Relaxed structures: GaSb/In0.625Al0.25Ga0.125As on GaSb(001)

Each layer is strained to the substrate's lattice, and an alloy is one quasirandom cell.

Bulk In0.625Al0.25Ga0.125As, strained in its (001) plane (4 Al, 16 As, 2 Ga and 10 In atoms), relaxed in r2SCAN+rVV10:
32
Lattice="8.6394 0 0 0 8.6394 0 0 0 11.4385" pbc="T T T"
Ga 4.36 4.359 0.763
Al 8.605 4.356 0.764
In 4.36 8.603 0.767
In 8.599 8.602 0.767
As 2.162 4.429 2.038
As 6.484 4.323 2.159
As 2.16 8.538 2.197
As 6.479 0.003 2.323
In 2.161 2.199 3.522
Al 6.477 2.191 3.535
Ga 2.163 6.449 3.501
Al 6.478 6.453 3.519
As 0 6.469 4.799
As 4.321 6.47 4.802
As 4.429 2.164 4.915
As 8.528 2.164 4.913
In 4.356 4.355 6.371
In 8.602 4.354 6.369
In 4.354 8.6 6.389
In 8.602 8.599 6.388
As 2.158 4.318 7.806
As 2.159 0.001 7.869
As 6.48 4.429 7.925
As 6.478 8.529 7.986
In 2.158 2.195 9.349
In 2.157 6.445 9.344
Al 6.481 6.442 9.347
In 6.481 2.193 9.355
As 4.427 6.381 10.745
As 8.529 6.376 10.752
As 0.003 2.26 10.871
As 4.318 2.26 10.865

A superlattice of the two layers (7 Al, 24 As, 28 Ga, 13 In and 24 Sb atoms), relaxed in r2SCAN:
96
Lattice="8.6394 0 0 0 8.6394 0 0 0 35.504" pbc="T T T"
Ga 4.334 4.332 0.727
Ga 8.625 4.332 0.726
Ga 4.332 8.628 0.691
Ga 8.627 8.628 0.69
Sb 2.16 0.001 2.211
Sb 2.16 4.318 2.236
Sb 6.48 8.62 2.244
Sb 6.48 4.338 2.271
Ga 2.159 2.155 3.761
Ga 6.479 2.155 3.767
Ga 2.159 6.483 3.759
Ga 6.479 6.485 3.8
Sb 0.001 2.156 5.304
Sb 4.318 2.156 5.303
Sb 0.009 6.482 5.313
Sb 4.31 6.482 5.313
Ga 0.003 0.001 6.844
Ga 4.316 0.001 6.844
Ga 0.002 4.318 6.844
Ga 4.316 4.317 6.844
Sb 2.159 0 8.379
Sb 2.159 4.318 8.387
Sb 6.479 4.319 8.383
Sb 6.479 8.638 8.375
Ga 2.159 2.153 9.917
Ga 6.479 2.153 9.916
Ga 2.159 6.485 9.919
Ga 6.479 6.484 9.919
Sb 4.318 2.149 11.45
Sb 0.001 2.149 11.45
Sb 0 6.489 11.457
Sb 4.319 6.489 11.457
Ga 0.002 0.003 13.014
Ga 4.318 0.004 13.011
Ga 0.002 4.315 12.968
Ga 4.317 4.315 12.968
Sb 2.159 4.315 14.496
Sb 6.479 4.309 14.483
Sb 2.162 0.005 14.567
Sb 6.478 0.011 14.556
Ga 6.48 6.447 16.031
Ga 2.159 2.194 16.082
Ga 6.48 2.195 16.079
Ga 2.159 6.447 16.063
Sb 4.319 2.248 17.612
Sb 0 2.252 17.612
Sb 4.337 6.397 17.567
Sb 8.621 6.389 17.567
Ga 4.345 4.343 19.217
Al 8.619 4.342 19.246
In 4.347 8.623 19.236
In 8.611 8.62 19.229
As 2.165 4.409 20.537
As 6.478 4.321 20.624
As 2.158 8.549 20.694
As 6.48 0.005 20.788
In 2.162 2.193 22.046
Al 6.476 2.187 22.025
Ga 2.164 6.449 21.993
Al 6.477 6.456 22.002
As 4.326 6.467 23.3
As 8.635 6.466 23.296
As 4.439 2.165 23.424
As 8.518 2.165 23.42
In 4.36 4.357 24.887
In 8.598 4.357 24.884
In 4.359 8.596 24.901
In 8.598 8.595 24.898
As 2.158 4.318 26.326
As 2.159 0.002 26.384
As 6.48 4.431 26.451
As 6.479 8.528 26.507
In 2.159 2.194 27.88
In 6.482 2.192 27.888
In 2.157 6.447 27.872
Al 6.482 6.444 27.878
As 4.431 6.387 29.281
As 8.527 6.38 29.288
As 0.003 2.257 29.413
As 4.319 2.257 29.406
Ga 4.362 4.364 30.744
Al 8.605 4.359 30.743
In 4.363 8.601 30.762
In 8.598 8.599 30.762
As 2.161 4.441 32.017
As 6.486 4.328 32.151
As 2.161 8.527 32.196
As 6.48 0 32.336
In 2.161 2.208 33.489
Al 6.478 2.2 33.538
Ga 2.164 6.439 33.518
Al 6.479 6.445 33.542
As 4.409 2.182 34.917
As 8.55 2.183 34.915
As 0.002 6.454 34.851
As 4.32 6.455 34.853
